Relaxed crystal structures

Ta5B2P (I4/mcm), relaxed in r2SCAN:
{"group": "I4/mcm", "cell": {"a": 6.167, "c": 11.47}, "sites": [["Ta", "4c", 0, 0, 0], ["Ta", "16l", 0.1669, 0.6669, 0.1411], ["B", "8h", 0.3827, 0.8827, 0], ["P", "4a", 0, 0, 0.25]]}
